Relaxed crystal structures

CaY3H8 (Pm-3m), relaxed in r2SCAN:
{"group": "Pm-3m", "cell": {"a": 5.241}, "sites": [["Ca", "1a", 0, 0, 0], ["Y", "3c", 0, 0.5, 0.5], ["H", "8g", 0.2555, 0.2555, 0.2555]]}

TbY7H16 (Fm-3m), relaxed in r2SCAN:
{"group": "Fm-3m", "cell": {"a": 10.409}, "sites": [["Tb", "4a", 0, 0, 0], ["Y", "4b", 0.5, 0.5, 0.5], ["Y", "24d", 0, 0.25, 0.25], ["H", "32f", 0.1253, 0.1253, 0.1253], ["H", "32f", 0.375, 0.375, 0.375]]}

Y3ZrH8 (Pm-3m), relaxed in r2SCAN:
{"group": "Pm-3m", "cell": {"a": 5.089}, "sites": [["Zr", "1a", 0, 0, 0], ["Y", "3c", 0, 0.5, 0.5], ["H", "8g", 0.2376, 0.2376, 0.2376]]}
